Relaxed structures: Im-3m Na(110) on Pnma Co2Si(100)

6 cells of Na(110) on 3 of Co2Si(100), with [1-1-1] along [010]; the film is strained by +2.2% and +1.0% in the plane and −1.2% along its normal. The learned potential PET-MAD placed the film on the substrate, for up to three pairs of terminations. DFT then relaxed up to 6 Å on each side of the interface, with the rest of the substrate held and the rest of the film rigid, and the same atoms of each slab alone.

The interface (Co60Na24Si30), relaxed in r2SCAN+rVV10:
114
Lattice="3.6593 0 0 0 20.9471 0 0 0 35.84" pbc="T T F"
Co 0.917 5.004 7.121
Co 0.917 11.986 7.121
Co 0.917 18.969 7.121
Co 0.916 0.459 7.693
Si 0.915 2.738 7.699
Co 0.916 7.441 7.693
Si 0.915 9.72 7.699
Co 0.916 14.423 7.693
Si 0.915 16.703 7.699
Si 2.746 6.22 8.034
Si 2.746 13.203 8.034
Si 2.746 20.185 8.034
Co 2.745 3.953 8.386
Co 2.745 10.935 8.386
Co 2.745 17.918 8.386
Co 2.745 1.607 8.868
Co 2.745 8.589 8.868
Co 2.745 15.571 8.868
Co 0.915 5.461 9.333
Co 0.915 12.443 9.333
Co 0.915 19.425 9.333
Si 0.916 0.756 10.045
Co 0.914 3.062 9.987
Si 0.916 7.739 10.045
Co 0.914 10.045 9.987
Si 0.916 14.721 10.045
Co 0.914 17.027 9.987
Si 2.745 4.227 10.624
Si 2.745 11.209 10.624
Si 2.745 18.192 10.624
Co 2.744 6.537 10.653
Co 2.744 13.519 10.653
Co 2.744 20.502 10.653
Co 2.744 1.944 11.312
Co 2.744 8.927 11.312
Co 2.744 15.909 11.312
Co 0.915 5.034 11.707
Co 0.915 12.016 11.707
Co 0.915 18.999 11.707
Co 0.915 0.453 12.319
Co 0.915 7.435 12.319
Co 0.915 14.417 12.319
Si 0.915 2.753 12.446
Si 0.915 9.735 12.446
Si 0.915 16.718 12.446
Si 2.744 6.244 12.938
Si 2.744 13.226 12.938
Si 2.744 20.209 12.938
Co 2.744 3.948 13.084
Co 2.744 10.931 13.084
Co 2.745 17.913 13.083
Co 2.745 1.527 13.679
Co 2.744 8.51 13.679
Co 2.745 15.492 13.679
Co 0.915 5.449 14.117
Co 0.915 12.432 14.118
Co 0.915 19.414 14.118
Co 0.915 3.048 14.731
Co 0.914 10.03 14.731
Co 0.916 17.012 14.731
Si 0.915 0.746 14.795
Si 0.914 7.729 14.794
Si 0.916 14.71 14.795
Si 2.745 4.244 15.362
Co 2.744 6.546 15.437
Si 2.744 11.226 15.363
Co 2.745 13.528 15.439
Si 2.745 18.209 15.361
Co 2.745 20.511 15.439
Co 2.746 1.968 16.056
Co 2.742 8.951 16.057
Co 2.747 15.931 16.056
Co 0.916 5.119 16.541
Co 0.913 12.101 16.542
Co 0.916 19.084 16.541
Co 0.914 0.471 17.02
Co 0.912 7.454 17.019
Co 0.919 14.434 17.021
Si 0.917 2.728 17.336
Si 0.91 9.71 17.336
Si 0.918 16.692 17.33
Co 2.749 3.942 17.708
Si 2.742 6.236 17.748
Co 2.739 10.923 17.71
Co 2.747 17.905 17.703
Si 2.75 13.218 17.754
Si 2.741 20.2 17.754
Co 2.744 1.534 18.35
Co 2.739 8.518 18.351
Co 2.752 15.501 18.351
Na 0.904 6.929 20.029
Na 0.882 20.921 20.045
Na 1.011 3.585 20.08
Na 0.84 10.589 20.079
Na 0.952 13.923 20.05
Na 0.932 17.582 20.054
Na 2.77 1.753 22.781
Na 2.278 8.71 22.759
Na 3.224 15.774 22.768
Na 2.724 12.248 22.978
Na 3.65 5.245 23.053
Na 1.79 19.235 23.068
Na 0.32 0.032 25.839
Na 1.54 3.523 25.839
Na 2.76 7.015 25.839
Na 0.32 10.506 25.839
Na 1.54 13.997 25.839
Na 2.76 17.488 25.839
Na 2.76 1.782 28.759
Na 0.321 5.273 28.759
Na 1.54 8.764 28.759
Na 2.76 12.255 28.759
Na 0.321 15.747 28.759
Na 1.54 19.238 28.759

The strained slab of Im-3m Na(110) alone (Na24), relaxed in r2SCAN+rVV10:
24
Lattice="3.6593 0 0 0 20.9471 0 0 0 22.4" pbc="T T F"
Na 1.57 3.535 6.846
Na 2.744 6.978 6.837
Na 2.768 17.501 6.843
Na 0.36 0.055 6.853
Na 0.332 10.509 6.861
Na 1.458 13.994 6.915
Na 2.756 1.814 9.717
Na 0.321 5.269 9.704
Na 1.548 8.751 9.723
Na 2.768 12.23 9.728
Na 0.365 15.755 9.734
Na 1.573 19.26 9.726
Na 0.33 0.027 12.643
Na 1.55 3.518 12.643
Na 2.77 7.009 12.643
Na 0.33 10.5 12.643
Na 1.55 13.992 12.643
Na 2.77 17.483 12.643
Na 2.77 1.776 15.563
Na 0.33 5.268 15.563
Na 1.55 8.759 15.563
Na 2.77 12.25 15.563
Na 0.33 15.741 15.563
Na 1.55 19.232 15.563

The interface (Co60Na24Si30), relaxed in r2SCAN+rVV10:
114
Lattice="3.6593 0 0 0 20.9471 0 0 0 35.84" pbc="T T F"
Co 2.751 1.783 7.045
Co 2.751 8.765 7.045
Co 2.751 15.748 7.045
Co 0.921 5.115 7.366
Co 0.921 12.098 7.366
Co 0.921 19.08 7.366
Si 0.919 2.857 7.899
Si 0.919 9.839 7.899
Si 0.919 16.822 7.899
Co 0.916 0.518 8.118
Co 0.916 7.501 8.118
Co 0.916 14.483 8.118
Si 2.747 6.232 8.239
Si 2.747 13.214 8.239
Si 2.747 20.197 8.239
Co 2.748 3.977 8.657
Co 2.748 10.959 8.657
Co 2.748 17.942 8.657
Co 2.746 1.551 9.325
Co 2.746 8.533 9.325
Co 2.746 15.515 9.325
Co 0.912 5.492 9.649
Co 0.912 12.474 9.649
Co 0.912 19.456 9.649
Co 0.914 3.064 10.261
Co 0.914 10.046 10.261
Co 0.914 17.029 10.261
Si 0.916 0.76 10.463
Si 0.916 7.742 10.463
Si 0.916 14.725 10.463
Si 2.745 4.223 10.922
Si 2.745 11.206 10.922
Si 2.745 18.188 10.922
Co 2.743 6.527 11.027
Co 2.743 13.51 11.027
Co 2.743 20.492 11.027
Co 2.744 1.975 11.685
Co 2.744 8.957 11.685
Co 2.744 15.94 11.685
Co 0.913 5.023 12.042
Co 0.913 12.005 12.042
Co 0.913 18.988 12.042
Co 0.915 0.453 12.683
Co 0.915 7.435 12.683
Co 0.915 14.417 12.683
Si 0.915 2.753 12.81
Si 0.915 9.735 12.81
Si 0.915 16.718 12.81
Si 2.744 6.243 13.281
Si 2.744 13.226 13.279
Si 2.745 20.209 13.28
Co 2.744 3.944 13.435
Co 2.744 10.926 13.433
Co 2.744 17.909 13.433
Co 2.745 1.541 14.07
Co 2.743 8.522 14.069
Co 2.744 15.506 14.067
Co 0.914 5.437 14.437
Co 0.914 12.418 14.433
Co 0.916 19.403 14.435
Co 0.915 3.043 15.103
Co 0.912 10.024 15.101
Co 0.916 17.008 15.101
Si 0.916 0.745 15.155
Si 0.913 7.725 15.155
Si 0.915 14.709 15.151
Si 2.744 4.209 15.719
Co 2.743 6.534 15.731
Si 2.742 11.191 15.714
Co 2.744 13.516 15.723
Si 2.747 18.175 15.714
Co 2.747 20.5 15.729
Co 2.746 1.929 16.532
Co 2.74 8.91 16.529
Co 2.747 15.892 16.526
Co 0.913 5.107 16.845
Co 0.911 12.09 16.838
Co 0.919 19.072 16.841
Co 0.919 0.438 17.373
Co 0.911 7.421 17.373
Co 0.913 14.402 17.367
Si 0.916 2.779 17.586
Si 0.908 9.763 17.582
Si 0.92 16.743 17.579
Si 2.741 6.219 17.97
Co 2.738 10.959 18.044
Si 2.74 13.201 17.959
Co 2.751 17.936 18.043
Si 2.751 20.179 17.966
Co 2.744 3.975 18.053
Na 2.772 15.547 19.734
Na 2.768 1.576 19.755
Na 2.7 8.587 19.753
Na 0.89 12.084 20.041
Na 0.902 5.086 20.069
Na 0.95 19.003 20.052
Na 2.054 3.315 22.965
Na 3.083 6.817 22.998
Na 0.724 10.228 22.983
Na 2.008 13.823 23.001
Na 3.074 17.335 22.961
Na 0.634 20.885 23.01
Na 3.146 1.596 25.899
Na 0.707 5.087 25.899
Na 1.926 8.578 25.899
Na 3.146 12.069 25.899
Na 0.707 15.56 25.899
Na 1.926 19.052 25.899
Na 1.927 3.345 28.82
Na 3.147 6.837 28.82
Na 0.707 10.328 28.82
Na 1.927 13.819 28.82
Na 3.147 17.31 28.82
Na 0.707 20.801 28.82

The interface (Co60Na24Si30), relaxed in r2SCAN+rVV10:
114
Lattice="3.6593 0 0 0 20.9471 0 0 0 35.84" pbc="T T F"
Co 0.913 0.477 7.119
Co 0.913 7.46 7.119
Co 0.913 14.442 7.119
Si 0.916 2.716 7.246
Si 0.916 9.698 7.246
Si 0.916 16.681 7.246
Si 2.743 6.288 7.706
Si 2.743 13.27 7.706
Si 2.743 20.253 7.706
Co 2.746 3.938 7.854
Co 2.746 10.921 7.854
Co 2.746 17.903 7.854
Co 2.744 1.61 8.356
Co 2.744 8.593 8.356
Co 2.744 15.575 8.356
Co 0.914 5.402 8.701
Co 0.914 12.384 8.701
Co 0.914 19.366 8.701
Si 0.915 0.704 9.461
Co 0.914 3.042 9.468
Si 0.915 7.686 9.461
Co 0.914 10.024 9.468
Si 0.915 14.669 9.461
Co 0.914 17.007 9.468
Si 2.745 4.23 10.067
Co 2.743 6.541 10.105
Si 2.745 11.212 10.067
Co 2.743 13.523 10.105
Si 2.745 18.195 10.067
Co 2.743 20.506 10.105
Co 2.745 1.945 10.777
Co 2.745 8.927 10.777
Co 2.745 15.909 10.777
Co 0.915 5.035 11.137
Co 0.915 12.017 11.137
Co 0.915 19 11.137
Co 0.914 0.446 11.756
Co 0.914 7.428 11.756
Co 0.914 14.411 11.756
Si 0.916 2.755 11.906
Si 0.916 9.737 11.906
Si 0.916 16.719 11.906
Si 2.744 6.244 12.388
Si 2.744 13.226 12.388
Si 2.744 20.209 12.388
Co 2.744 3.944 12.515
Co 2.744 10.926 12.515
Co 2.744 17.909 12.515
Co 2.744 1.501 13.169
Co 2.746 8.482 13.171
Co 2.743 15.465 13.17
Co 0.916 5.479 13.539
Co 0.915 12.459 13.539
Co 0.914 19.442 13.536
Co 0.915 3.033 14.14
Co 0.916 10.014 14.141
Co 0.912 16.995 14.14
Si 0.914 0.763 14.378
Si 0.917 7.747 14.385
Si 0.913 14.727 14.38
Si 2.746 4.208 14.764
Si 2.745 11.187 14.767
Si 2.741 18.17 14.763
Co 2.748 6.529 14.969
Co 2.743 13.509 14.966
Co 2.743 20.493 14.963
Co 2.744 1.972 15.573
Co 2.747 8.956 15.579
Co 2.742 15.936 15.574
Co 0.918 5.021 15.87
Co 0.916 12.002 15.872
Co 0.91 18.984 15.865
Co 0.911 0.421 16.607
Co 0.923 7.405 16.615
Co 0.91 14.387 16.61
Co 2.75 3.969 17.073
Co 2.747 10.953 17.08
Co 2.735 17.933 17.07
Si 0.92 2.702 17.263
Si 0.919 9.688 17.275
Si 0.905 16.669 17.265
Si 2.755 6.276 17.36
Si 2.74 13.26 17.356
Si 2.737 20.24 17.352
Co 2.748 1.532 17.903
Co 2.752 8.515 17.912
Co 2.733 15.499 17.905
Co 0.902 19.13 18.147
Co 0.928 5.161 18.154
Co 0.913 12.155 18.158
Na 0.945 0.392 19.881
Na 0.945 7.371 19.911
Na 0.858 14.398 19.907
Na 2.673 17.664 19.948
Na 2.829 3.642 19.959
Na 2.728 10.665 19.973
Na 2.511 5.611 22.837
Na 1.374 12.481 22.843
Na 0.148 19.487 22.84
Na 1.298 2.109 22.943
Na 2.638 15.946 22.947
Na 0.164 9.049 22.954
Na 2.582 0.314 25.796
Na 0.143 3.805 25.796
Na 1.362 7.296 25.796
Na 2.582 10.787 25.796
Na 0.143 14.279 25.796
Na 1.362 17.77 25.796
Na 1.363 2.064 28.717
Na 2.582 5.555 28.717
Na 0.143 9.046 28.717
Na 1.363 12.537 28.717
Na 2.582 16.028 28.717
Na 0.143 19.52 28.717
